Relaxed structures from a DFT study of V on Cu's site at the extrinsic stacking fault on (111) in Cu (Fm-3m)

They can include metastable forms and reference structures, such as a clean host or a free molecule. Learned potentials proposed many of the starting structures, and made any amorphous part.

A guest at one site (Cu155V, net moment 2.6 μB), relaxed in r2SCAN:
156
Lattice="7.5852 -4.3793 0 0 8.7586 0 0 0 26.8477" pbc="T T T"
Cu 5.057 -2.92 2.059
Cu 7.557 -2.92 2.059
Cu 3.807 -0.754 2.059
Cu 6.321 -0.73 2.059
V 2.528 1.46 2.059
Cu 5.085 1.46 2.059
Cu 6.321 3.649 2.059
Cu 1.25 3.674 2.059
Cu 3.807 3.674 2.059
Cu 0 5.839 2.059
Cu 2.528 5.839 2.059
Cu 1.25 8.004 2.059
Cu 5.066 -1.464 4.13
Cu 2.528 -1.449 4.123
Cu 6.329 0.724 4.13
Cu 0.009 2.914 4.123
Cu 5.048 2.914 4.123
Cu 7.576 2.916 4.13
Cu 1.265 5.119 4.13
Cu 3.791 5.119 4.13
Cu 6.313 5.103 4.13
Cu 1.249 0.721 4.154
Cu 3.808 0.721 4.154
Cu 2.528 2.937 4.154
Cu 3.793 -2.186 6.192
Cu 6.324 -2.192 6.192
Cu 2.528 0 6.203
Cu 5.067 -0.006 6.206
Cu 1.264 2.19 6.203
Cu 3.792 2.19 6.203
Cu 6.318 2.188 6.192
Cu 0.004 4.377 6.192
Cu 2.528 4.392 6.206
Cu 5.053 4.377 6.192
Cu 7.575 4.373 6.206
Cu 1.264 6.573 6.192
Cu 5.057 -2.92 8.256
Cu 7.584 -2.921 8.257
Cu 3.794 -0.73 8.257
Cu 6.326 -0.733 8.263
Cu 2.528 1.46 8.264
Cu 5.058 1.459 8.257
Cu 6.316 3.647 8.263
Cu 1.265 3.651 8.257
Cu 3.792 3.651 8.257
Cu 0 5.839 8.256
Cu 2.528 5.845 8.263
Cu 1.263 8.029 8.257
Cu 6.321 -3.649 10.325
Cu 2.528 -1.457 10.326
Cu 5.056 -1.46 10.325
Cu 1.263 0.729 10.325
Cu 3.794 0.729 10.325
Cu 6.321 0.73 10.325
Cu 0.002 2.918 10.326
Cu 2.528 2.921 10.325
Cu 5.054 2.918 10.326
Cu 1.264 5.109 10.325
Cu 3.793 5.109 10.325
Cu 0 7.299 10.325
Cu 5.057 -2.92 12.389
Cu 1.264 -0.73 12.391
Cu 3.793 -0.73 12.391
Cu 6.322 -0.73 12.39
Cu 0 1.459 12.391
Cu 2.528 1.46 12.388
Cu 5.057 1.459 12.391
Cu 1.265 3.65 12.391
Cu 3.792 3.65 12.391
Cu 6.32 3.649 12.39
Cu 0 5.839 12.389
Cu 2.528 5.84 12.39
Cu 3.794 -2.189 14.455
Cu 6.321 -2.191 14.455
Cu 0 0 14.456
Cu 2.528 0 14.455
Cu 5.057 0 14.456
Cu 1.264 2.189 14.455
Cu 3.792 2.19 14.455
Cu 6.321 2.189 14.455
Cu 0.001 4.38 14.455
Cu 2.528 4.379 14.456
Cu 5.056 4.38 14.455
Cu 1.263 6.569 14.455
Cu 5.057 -2.92 16.524
Cu 1.264 -0.73 16.522
Cu 3.793 -0.73 16.522
Cu 6.321 -0.73 16.52
Cu 0 1.46 16.522
Cu 2.528 1.46 16.521
Cu 5.057 1.46 16.522
Cu 1.264 3.649 16.522
Cu 3.792 3.649 16.522
Cu 6.321 3.649 16.52
Cu 0 5.839 16.524
Cu 2.528 5.839 16.52
Cu 2.528 -1.46 18.581
Cu 5.058 -1.459 18.583
Cu 1.265 0.73 18.582
Cu 3.792 0.73 18.582
Cu 6.321 0.729 18.583
Cu 0 2.92 18.581
Cu 2.528 2.919 18.582
Cu 5.057 2.92 18.581
Cu 7.584 2.92 18.583
Cu 1.265 5.11 18.583
Cu 3.792 5.11 18.583
Cu 6.321 5.108 18.583
Cu 3.793 -2.189 20.644
Cu 6.321 -2.19 20.644
Cu 0.002 0.001 20.643
Cu 2.528 -0.001 20.643
Cu 5.055 0.001 20.643
Cu 1.263 2.19 20.643
Cu 3.794 2.19 20.643
Cu 6.321 2.189 20.644
Cu 0.001 4.379 20.644
Cu 2.528 4.377 20.643
Cu 5.056 4.379 20.644
Cu 1.264 6.569 20.644
Cu 5.057 -2.92 22.709
Cu 1.265 -0.731 22.707
Cu 3.792 -0.731 22.707
Cu 6.316 -0.727 22.701
Cu -0.001 1.461 22.707
Cu 2.528 1.46 22.7
Cu 5.057 1.461 22.707
Cu 1.263 3.649 22.707
Cu 3.794 3.649 22.707
Cu 6.326 3.652 22.701
Cu 0 5.839 22.709
Cu 2.528 5.833 22.701
Cu 6.324 -3.647 24.773
Cu 5.053 -1.458 24.773
Cu 7.574 -1.454 24.759
Cu 1.264 0.73 24.762
Cu 3.792 0.73 24.762
Cu 6.317 0.732 24.773
Cu 2.528 2.919 24.762
Cu 5.068 2.926 24.759
Cu 1.264 5.105 24.773
Cu 3.793 5.105 24.773
Cu 0.004 7.301 24.773
Cu 2.528 7.286 24.759
Cu 6.313 -2.184 26.835
Cu 0.009 0.005 26.842
Cu 2.528 -0.018 26.811
Cu 5.048 0.005 26.842
Cu 7.576 0.004 26.835
Cu 1.249 2.199 26.811
Cu 3.808 2.199 26.811
Cu 6.329 2.196 26.835
Cu 2.528 4.369 26.842
Cu 5.066 4.383 26.835
Cu 1.266 6.559 26.835
Cu 3.791 6.559 26.835

A guest at one site (Cu155V, net moment 2.6 μB), relaxed in r2SCAN:
156
Lattice="7.5852 -4.3793 0 0 8.7586 0 0 0 26.8477" pbc="T T T"
Cu 5.057 -2.92 2.056
Cu 1.264 -0.729 2.054
Cu 3.793 -0.729 2.054
Cu 6.321 -0.73 2.055
Cu 0 1.46 2.054
Cu 2.528 1.46 2.058
Cu 5.056 1.46 2.054
Cu 1.265 3.649 2.054
Cu 3.792 3.649 2.054
Cu 6.321 3.649 2.055
Cu 0 5.839 2.056
Cu 2.528 5.839 2.055
Cu 6.322 -3.648 4.116
Cu 2.528 -1.459 4.117
Cu 5.055 -1.46 4.116
Cu 1.264 0.73 4.117
Cu 3.793 0.73 4.117
Cu 6.32 0.731 4.116
Cu 0 2.919 4.117
Cu 2.528 2.92 4.117
Cu 5.056 2.919 4.117
Cu 1.264 5.108 4.116
Cu 3.793 5.108 4.116
Cu 0.002 7.299 4.116
Cu 6.318 -2.188 6.179
Cu 0.001 0.001 6.178
Cu 2.528 -0.001 6.178
Cu 5.056 0.001 6.178
Cu 7.582 0.002 6.179
Cu 1.264 2.19 6.178
Cu 3.793 2.19 6.178
Cu 6.324 2.192 6.179
Cu 2.528 4.378 6.178
Cu 5.06 4.381 6.179
Cu 1.264 6.565 6.179
Cu 3.792 6.565 6.179
Cu 5.057 -2.92 8.246
Cu 7.579 -2.917 8.233
Cu 3.794 -0.736 8.233
Cu 6.32 -0.729 8.247
Cu 2.528 1.46 8.237
Cu 5.063 1.462 8.233
Cu 1.259 3.653 8.233
Cu 3.797 3.653 8.233
Cu 6.322 3.65 8.247
Cu 0 5.839 8.246
Cu 2.528 5.838 8.247
Cu 1.263 8.023 8.233
Cu 5.065 -1.464 10.313
Cu 2.528 -1.449 10.316
Cu 1.247 0.72 10.288
Cu 3.81 0.72 10.288
Cu 6.328 0.725 10.313
Cu 0.009 2.914 10.316
Cu 2.528 2.939 10.288
Cu 5.048 2.914 10.316
Cu 7.577 2.916 10.313
Cu 1.265 5.118 10.313
Cu 3.792 5.118 10.313
Cu 6.314 5.104 10.313
Cu 5.057 -2.92 12.387
Cu 7.557 -2.92 12.387
Cu 3.807 -0.754 12.387
Cu 6.321 -0.73 12.387
V 2.528 1.46 12.387
Cu 5.085 1.46 12.387
Cu 6.321 3.649 12.387
Cu 1.25 3.674 12.387
Cu 3.807 3.674 12.387
Cu 0 5.839 12.387
Cu 2.528 5.839 12.387
Cu 1.25 8.005 12.387
Cu 6.314 -2.185 14.46
Cu 0.009 0.005 14.457
Cu 2.528 -0.02 14.485
Cu 5.048 0.005 14.457
Cu 7.577 0.004 14.46
Cu 1.247 2.2 14.485
Cu 3.81 2.2 14.485
Cu 6.328 2.194 14.46
Cu 2.528 4.369 14.457
Cu 5.065 4.383 14.46
Cu 1.265 6.56 14.46
Cu 3.792 6.56 14.46
Cu 5.057 -2.92 16.527
Cu 7.579 -2.922 16.54
Cu 3.797 -0.734 16.54
Cu 6.322 -0.731 16.526
Cu 2.528 1.46 16.536
Cu 5.063 1.458 16.54
Cu 6.32 3.649 16.526
Cu 1.263 3.656 16.54
Cu 3.794 3.656 16.54
Cu 0 5.839 16.527
Cu 2.528 5.841 16.526
Cu 1.259 8.025 16.54
Cu 2.528 -1.459 18.595
Cu 5.06 -1.461 18.594
Cu 1.264 0.73 18.595
Cu 3.793 0.73 18.595
Cu 6.324 0.728 18.594
Cu 0.001 2.919 18.595
Cu 2.528 2.92 18.595
Cu 5.056 2.919 18.595
Cu 7.582 2.918 18.594
Cu 1.264 5.113 18.594
Cu 3.792 5.113 18.594
Cu 6.318 5.107 18.594
Cu 3.793 -2.188 20.657
Cu 6.322 -2.191 20.657
Cu 0 0 20.656
Cu 2.528 -0.001 20.656
Cu 5.056 0 20.656
Cu 1.264 2.19 20.656
Cu 3.793 2.19 20.656
Cu 6.32 2.188 20.657
Cu 0.002 4.379 20.657
Cu 2.528 4.379 20.656
Cu 5.055 4.379 20.657
Cu 1.264 6.571 20.657
Cu 5.057 -2.92 22.717
Cu 1.265 -0.73 22.719
Cu 3.792 -0.73 22.719
Cu 6.321 -0.73 22.718
Cu 0 1.46 22.719
Cu 2.528 1.46 22.715
Cu 5.056 1.46 22.719
Cu 1.264 3.649 22.719
Cu 3.793 3.649 22.719
Cu 6.321 3.649 22.718
Cu 0 5.839 22.717
Cu 2.528 5.839 22.718
Cu 6.321 -3.649 24.779
Cu 2.528 -1.459 24.781
Cu 5.057 -1.46 24.779
Cu 1.265 0.73 24.779
Cu 3.792 0.73 24.779
Cu 6.321 0.73 24.779
Cu 0.001 2.919 24.781
Cu 2.528 2.919 24.779
Cu 5.056 2.919 24.781
Cu 1.264 5.109 24.779
Cu 3.793 5.109 24.779
Cu 0 7.298 24.779
Cu 3.793 -2.19 26.842
Cu 6.321 -2.19 26.842
Cu 0.001 0 26.84
Cu 2.528 0.001 26.842
Cu 5.056 0 26.84
Cu 1.265 2.189 26.842
Cu 3.792 2.189 26.842
Cu 6.321 2.189 26.842
Cu 0 4.38 26.842
Cu 2.528 4.379 26.84
Cu 5.057 4.38 26.842
Cu 1.264 6.569 26.842

A guest at one site (Cu155V, net moment 2.7 μB), relaxed in r2SCAN:
156
Lattice="7.5852 -4.3793 0 0 8.7586 0 0 0 26.8477" pbc="T T T"
Cu 5.057 -2.92 2.053
Cu 7.584 -2.919 2.051
Cu 3.79 -0.729 2.051
Cu 6.321 -0.729 2.053
Cu 2.53 1.461 2.051
Cu 5.057 1.459 2.053
Cu 1.264 3.647 2.051
Cu 3.792 3.65 2.053
Cu 6.323 3.651 2.051
Cu -0.001 5.839 2.053
Cu 2.529 5.839 2.053
Cu 1.264 8.027 2.051
Cu 6.32 -3.648 4.114
Cu 5.052 -1.457 4.11
Cu 7.584 -1.459 4.114
Cu 1.264 0.73 4.106
Cu 3.794 0.731 4.114
Cu 6.321 0.73 4.119
Cu 2.53 2.92 4.114
Cu 5.062 2.922 4.11
Cu 1.264 5.104 4.11
Cu 3.793 5.109 4.119
Cu 0 7.297 4.114
Cu 2.528 7.297 4.114
Cu 3.788 -2.187 6.183
Cu 6.31 -2.183 6.166
Cu 0 0 6.167
Cu 2.528 0 6.167
Cu 5.052 0.002 6.183
Cu 1.264 2.19 6.167
Cu 3.803 2.196 6.166
Cu 6.325 2.193 6.183
Cu 0 4.374 6.183
Cu 2.528 4.374 6.183
Cu 5.062 4.382 6.183
Cu 1.264 6.556 6.166
Cu 5.047 -2.911 8.242
Cu 7.57 -2.911 8.214
Cu 6.309 -0.726 8.242
Cu 2.544 1.469 8.214
Cu 5.066 1.468 8.242
Cu 3.805 3.653 8.242
Cu 0.003 5.827 8.242
Cu 2.525 5.827 8.242
Cu 1.264 8.011 8.214
Cu 3.778 -0.722 8.254
Cu 1.264 3.633 8.254
Cu 6.335 3.658 8.254
Cu 5.045 -1.453 10.319
Cu 7.558 -1.441 10.32
V 1.264 0.73 10.319
Cu 3.822 0.744 10.32
Cu 6.321 0.73 10.319
Cu 2.556 2.938 10.32
Cu 5.068 2.926 10.319
Cu 7.583 2.887 10.32
Cu 1.264 5.096 10.319
Cu 3.793 5.109 10.319
Cu 6.291 5.123 10.32
Cu 2.531 7.266 10.32
Cu 5.047 -2.91 12.394
Cu 7.57 -2.911 12.423
Cu 3.778 -0.721 12.383
Cu 6.308 -0.726 12.394
Cu 2.544 1.469 12.423
Cu 5.066 1.469 12.394
Cu 1.264 3.632 12.383
Cu 3.805 3.653 12.394
Cu 6.336 3.658 12.383
Cu 0.003 5.826 12.394
Cu 2.525 5.826 12.394
Cu 1.264 8.011 12.423
Cu 3.789 -2.187 14.459
Cu 6.31 -2.183 14.475
Cu 0 0 14.473
Cu 2.528 0 14.473
Cu 5.053 0.002 14.459
Cu 1.264 2.189 14.473
Cu 3.803 2.196 14.475
Cu 6.325 2.192 14.459
Cu 0 4.375 14.459
Cu 2.528 4.375 14.459
Cu 5.061 4.382 14.459
Cu 1.264 6.556 14.475
Cu 7.584 -2.919 16.534
Cu 3.794 -0.731 16.532
Cu 6.32 -0.726 16.532
Cu 2.53 1.46 16.534
Cu 5.06 1.458 16.532
Cu 7.582 1.457 16.532
Cu 6.319 3.648 16.532
Cu 1.264 3.651 16.532
Cu 3.793 3.653 16.532
Cu 2.531 5.837 16.532
Cu 5.053 5.838 16.532
Cu 1.264 8.027 16.534
Cu 6.321 -3.65 18.593
Cu 2.529 -1.46 18.593
Cu 5.058 -1.46 18.591
Cu 1.264 0.73 18.592
Cu 3.793 0.73 18.593
Cu 6.321 0.73 18.597
Cu 0 2.92 18.593
Cu 2.529 2.92 18.593
Cu 5.056 2.919 18.591
Cu 1.264 5.11 18.591
Cu 3.793 5.109 18.597
Cu 0 7.298 18.593
Cu 3.793 -2.189 20.654
Cu 6.321 -2.19 20.655
Cu 0 0 20.654
Cu 2.528 0 20.654
Cu 5.057 -0.001 20.654
Cu 1.264 2.189 20.654
Cu 3.793 2.19 20.655
Cu 6.32 2.19 20.654
Cu 0.001 4.38 20.654
Cu 2.528 4.38 20.654
Cu 5.057 4.378 20.654
Cu 1.264 6.569 20.655
Cu 1.264 -0.73 22.715
Cu 3.792 -0.729 22.715
Cu 6.322 -0.729 22.716
Cu 0 1.46 22.715
Cu 2.528 1.46 22.715
Cu 5.057 1.459 22.716
Cu 7.584 1.46 22.716
Cu 1.264 3.648 22.715
Cu 6.322 3.65 22.715
Cu 3.792 3.65 22.716
Cu 2.529 5.839 22.716
Cu 5.056 5.838 22.716
Cu 6.321 -3.65 24.777
Cu 2.529 -1.459 24.777
Cu 5.056 -1.46 24.774
Cu 1.264 0.73 24.777
Cu 3.792 0.73 24.777
Cu 6.321 0.73 24.779
Cu 0 2.92 24.777
Cu 2.528 2.92 24.777
Cu 5.057 2.92 24.774
Cu 1.264 5.109 24.774
Cu 3.793 5.109 24.779
Cu 0 7.299 24.777
Cu 3.793 -2.189 26.839
Cu 6.32 -2.189 26.837
Cu 0 0 26.838
Cu 2.528 0 26.838
Cu 5.057 -0.001 26.839
Cu 1.264 2.189 26.838
Cu 3.793 2.19 26.837
Cu 6.32 2.19 26.839
Cu 0.001 4.38 26.839
Cu 2.528 4.38 26.839
Cu 5.057 4.378 26.839
Cu 1.264 6.568 26.837

A guest at one site (Cu155V, net moment 2.6 μB), relaxed in r2SCAN:
156
Lattice="7.5852 -4.3793 0 0 8.7586 0 0 0 26.8477" pbc="T T T"
Cu 6.316 -0.727 2.046
Cu 2.528 1.46 2.045
Cu 6.326 3.652 2.046
Cu 2.528 5.834 2.046
Cu 5.057 -2.92 2.054
Cu 1.265 -0.731 2.052
Cu 3.792 -0.731 2.052
Cu -0.001 1.461 2.052
Cu 5.057 1.461 2.052
Cu 1.263 3.649 2.052
Cu 3.794 3.649 2.052
Cu 0 5.839 2.054
Cu 6.324 -3.647 4.118
Cu 5.053 -1.458 4.118
Cu 7.575 -1.454 4.104
Cu 1.264 0.73 4.107
Cu 3.792 0.73 4.107
Cu 6.318 0.732 4.118
Cu 2.528 2.919 4.107
Cu 5.067 2.926 4.104
Cu 1.264 5.105 4.118
Cu 3.793 5.105 4.118
Cu 0.003 7.301 4.118
Cu 2.528 7.287 4.104
Cu 6.313 -2.184 6.18
Cu 0.009 0.005 6.187
Cu 2.528 -0.018 6.156
Cu 5.048 0.005 6.187
Cu 7.576 0.004 6.18
Cu 1.249 2.198 6.156
Cu 3.808 2.198 6.156
Cu 6.329 2.196 6.18
Cu 2.528 4.369 6.187
Cu 5.066 4.383 6.18
Cu 1.266 6.559 6.18
Cu 3.791 6.559 6.18
Cu 5.057 -2.92 8.249
Cu 0 5.839 8.249
Cu 7.557 -2.919 8.25
Cu 3.806 -0.755 8.25
Cu 6.321 -0.73 8.25
V 2.528 1.46 8.255
Cu 5.085 1.46 8.25
Cu 6.321 3.65 8.25
Cu 1.249 3.674 8.25
Cu 3.807 3.674 8.25
Cu 2.528 5.839 8.25
Cu 1.251 8.004 8.25
Cu 5.064 -1.464 10.325
Cu 2.528 -1.45 10.322
Cu 1.247 0.72 10.35
Cu 3.81 0.72 10.35
Cu 6.328 0.725 10.325
Cu 0.009 2.914 10.322
Cu 2.528 2.939 10.35
Cu 5.048 2.914 10.322
Cu 7.578 2.915 10.325
Cu 1.264 5.118 10.325
Cu 3.792 5.118 10.325
Cu 6.314 5.105 10.325
Cu 5.057 -2.92 12.391
Cu 7.579 -2.918 12.404
Cu 3.794 -0.736 12.404
Cu 6.32 -0.729 12.39
Cu 2.528 1.46 12.399
Cu 5.063 1.462 12.404
Cu 1.26 3.654 12.404
Cu 3.797 3.654 12.404
Cu 6.322 3.65 12.39
Cu 0 5.839 12.391
Cu 2.528 5.838 12.39
Cu 1.263 8.023 12.404
Cu 6.318 -2.187 14.463
Cu 0.001 0.001 14.463
Cu 2.528 0 14.462
Cu 5.056 0.001 14.463
Cu 7.581 0.002 14.463
Cu 1.264 2.19 14.462
Cu 3.793 2.19 14.462
Cu 6.324 2.192 14.463
Cu 2.528 4.378 14.463
Cu 5.06 4.381 14.463
Cu 1.265 6.565 14.463
Cu 3.792 6.565 14.463
Cu 5.057 -2.92 16.532
Cu 1.264 -0.73 16.529
Cu 3.792 -0.73 16.529
Cu 6.321 -0.73 16.528
Cu 0 1.46 16.529
Cu 2.528 1.46 16.529
Cu 5.057 1.46 16.529
Cu 1.264 3.649 16.529
Cu 3.793 3.649 16.529
Cu 6.321 3.65 16.528
Cu 0 5.839 16.532
Cu 2.528 5.839 16.528
Cu 6.321 -3.65 18.59
Cu 2.528 -1.46 18.59
Cu 5.057 -1.459 18.59
Cu 1.264 0.73 18.589
Cu 3.793 0.73 18.589
Cu 6.321 0.73 18.59
Cu 0 2.92 18.59
Cu 2.528 2.92 18.589
Cu 5.057 2.92 18.59
Cu 1.265 5.109 18.59
Cu 3.792 5.109 18.59
Cu 0 7.299 18.59
Cu 3.794 -2.189 20.652
Cu 6.321 -2.191 20.652
Cu 0.001 0 20.652
Cu 2.528 0 20.651
Cu 5.056 0 20.652
Cu 1.264 2.19 20.651
Cu 3.792 2.19 20.651
Cu 6.321 2.189 20.652
Cu 0.001 4.38 20.652
Cu 2.528 4.379 20.652
Cu 5.056 4.38 20.652
Cu 1.263 6.569 20.652
Cu 5.057 -2.92 22.715
Cu 1.264 -0.73 22.713
Cu 3.793 -0.73 22.713
Cu 6.321 -0.73 22.71
Cu 0 1.46 22.713
Cu 2.528 1.46 22.712
Cu 5.057 1.46 22.713
Cu 1.264 3.649 22.713
Cu 3.792 3.649 22.713
Cu 6.321 3.65 22.71
Cu 0 5.839 22.715
Cu 2.528 5.839 22.71
Cu 6.321 -3.65 24.775
Cu 2.528 -1.46 24.773
Cu 5.057 -1.459 24.775
Cu 1.265 0.73 24.774
Cu 3.792 0.73 24.774
Cu 6.321 0.729 24.775
Cu 0 2.92 24.773
Cu 2.528 2.919 24.774
Cu 5.057 2.92 24.773
Cu 1.265 5.11 24.775
Cu 3.792 5.11 24.775
Cu -0.001 7.299 24.775
Cu 3.793 -2.189 26.837
Cu 6.321 -2.19 26.837
Cu 0.002 0.001 26.835
Cu 2.528 -0.001 26.836
Cu 5.055 0.001 26.835
Cu 1.263 2.19 26.836
Cu 3.794 2.19 26.836
Cu 6.321 2.189 26.837
Cu 0 4.379 26.837
Cu 2.528 4.377 26.835
Cu 5.056 4.379 26.837
Cu 1.264 6.569 26.837

A guest at one site (Cu155V, net moment 2.6 μB), relaxed in r2SCAN:
156
Lattice="7.5852 -4.3793 0 0 8.7586 0 0 0 26.8477" pbc="T T T"
Cu 5.066 -2.925 2.059
Cu 1.279 -0.739 2.091
Cu 3.8 -0.736 2.066
Cu 6.322 -0.72 2.066
Cu 0 1.477 2.091
Cu 2.519 1.454 2.059
Cu 5.048 1.456 2.066
Cu 3.785 3.643 2.066
Cu 6.306 3.641 2.091
Cu 1.263 3.659 2.066
Cu 0 5.85 2.059
Cu 2.538 5.835 2.066
Cu 6.321 -3.65 4.139
Cu 2.539 -1.466 4.142
Cu 5.06 -1.462 4.128
Cu 1.264 0.73 4.139
Cu 3.789 0.728 4.128
Cu 6.321 0.734 4.128
Cu 0 2.932 4.142
Cu 2.525 2.918 4.128
Cu 5.046 2.913 4.142
Cu 1.264 5.113 4.128
Cu 3.796 5.107 4.128
Cu 0 7.299 4.139
Cu 3.797 -2.192 6.2
Cu 6.322 -2.188 6.195
Cu 0 0 6.201
Cu 2.529 -0.001 6.195
Cu 5.057 0 6.193
Cu 1.264 2.191 6.195
Cu 3.788 2.187 6.2
Cu 6.32 2.19 6.195
Cu 0 4.385 6.2
Cu 2.528 4.379 6.193
Cu 5.056 4.378 6.195
Cu 1.266 6.569 6.195
Cu 5.059 -2.921 8.257
Cu 1.265 -0.731 8.257
Cu 3.793 -0.729 8.256
Cu 6.321 -0.73 8.256
Cu 0 1.461 8.257
Cu 2.526 1.458 8.257
Cu 5.057 1.46 8.256
Cu 1.265 3.649 8.256
Cu 3.793 3.65 8.256
Cu 6.32 3.649 8.257
Cu 0 5.842 8.257
Cu 2.528 5.839 8.256
Cu 6.322 -3.65 10.324
Cu 2.529 -1.46 10.324
Cu 5.056 -1.46 10.322
Cu 1.263 0.729 10.324
Cu 3.792 0.731 10.322
Cu 6.322 0.73 10.322
Cu 0 2.92 10.324
Cu 2.529 2.919 10.322
Cu 5.056 2.919 10.324
Cu 1.263 5.109 10.322
Cu 3.793 5.11 10.322
Cu 0 7.3 10.324
Cu 5.058 -2.92 12.388
Cu 1.264 -0.73 12.388
Cu 3.793 -0.729 12.388
Cu 6.32 -0.73 12.388
Cu 0 1.46 12.388
Cu 2.528 1.459 12.388
Cu 5.058 1.459 12.388
Cu 1.265 3.649 12.388
Cu 6.321 3.649 12.388
Cu 3.792 3.651 12.388
Cu 0 5.84 12.388
Cu 2.528 5.838 12.388
Cu 3.792 -2.19 14.45
Cu 6.321 -2.19 14.454
Cu 0 0 14.452
Cu 2.528 0 14.454
Cu 5.057 0 14.455
Cu 1.264 2.19 14.454
Cu 3.793 2.19 14.45
Cu 6.321 2.19 14.454
Cu 0 4.379 14.45
Cu 2.528 4.379 14.455
Cu 5.057 4.379 14.454
Cu 1.264 6.569 14.454
Cu 5.056 -2.919 16.518
Cu 1.264 -0.73 16.519
Cu 3.793 -0.731 16.52
Cu 6.322 -0.729 16.52
Cu 0 1.459 16.519
Cu 2.529 1.46 16.518
Cu 5.056 1.46 16.52
Cu 1.263 3.65 16.52
Cu 3.793 3.648 16.52
Cu 6.322 3.65 16.519
Cu 0 5.839 16.518
Cu 2.529 5.84 16.52
Cu 6.32 -3.649 18.579
Cu 2.526 -1.458 18.579
Cu 5.057 -1.46 18.58
Cu 1.265 0.731 18.579
Cu 3.792 0.729 18.58
Cu 6.321 0.73 18.58
Cu 0 2.917 18.579
Cu 2.528 2.92 18.58
Cu 5.059 2.921 18.579
Cu 1.265 5.11 18.58
Cu 3.793 5.109 18.58
Cu 0 7.298 18.579
Cu 3.788 -2.187 20.637
Cu 6.32 -2.19 20.643
Cu 0 0 20.636
Cu 2.529 0.001 20.643
Cu 5.057 0 20.645
Cu 1.266 2.19 20.643
Cu 3.797 2.192 20.637
Cu 6.322 2.188 20.643
Cu 0 4.374 20.637
Cu 2.528 4.379 20.645
Cu 5.056 4.38 20.643
Cu 1.264 6.568 20.643
Cu 5.046 -2.913 22.695
Cu 1.264 -0.73 22.697
Cu 3.789 -0.728 22.708
Cu 6.321 -0.734 22.708
Cu 0 1.46 22.697
Cu 2.539 1.466 22.695
Cu 5.06 1.462 22.708
Cu 1.264 3.645 22.708
Cu 6.321 3.65 22.697
Cu 3.796 3.651 22.708
Cu 0 5.827 22.695
Cu 2.525 5.841 22.708
Cu 6.306 -3.641 24.747
Cu 1.279 0.739 24.747
Cu 0 7.281 24.747
Cu 2.519 -1.454 24.778
Cu 5.048 -1.456 24.771
Cu 3.8 0.736 24.771
Cu 6.322 0.72 24.771
Cu 0 2.909 24.778
Cu 2.538 2.923 24.771
Cu 5.066 2.925 24.778
Cu 1.263 5.099 24.771
Cu 3.785 5.115 24.771
Cu 3.793 -2.19 26.842
Cu 6.307 -2.165 26.842
V 0 0 26.843
Cu 2.556 0 26.842
Cu 5.057 0 26.842
Cu 1.278 2.214 26.842
Cu 3.792 2.19 26.842
Cu 6.307 2.165 26.842
Cu 0 4.379 26.842
Cu 2.528 4.379 26.842
Cu 5.029 4.379 26.842
Cu 1.278 6.545 26.842
